Relaxed crystal structures

YNi2B2C (I4/mmm), relaxed in PBEsol:
{"group": "I4/mmm", "cell": {"a": 3.503, "c": 10.319}, "sites": [["Y", "2a", 0, 0, 0], ["Ni", "4d", 0, 0.5, 0.25], ["B", "4e", 0, 0, 0.3553], ["C", "2b", 0, 0, 0.5]]}
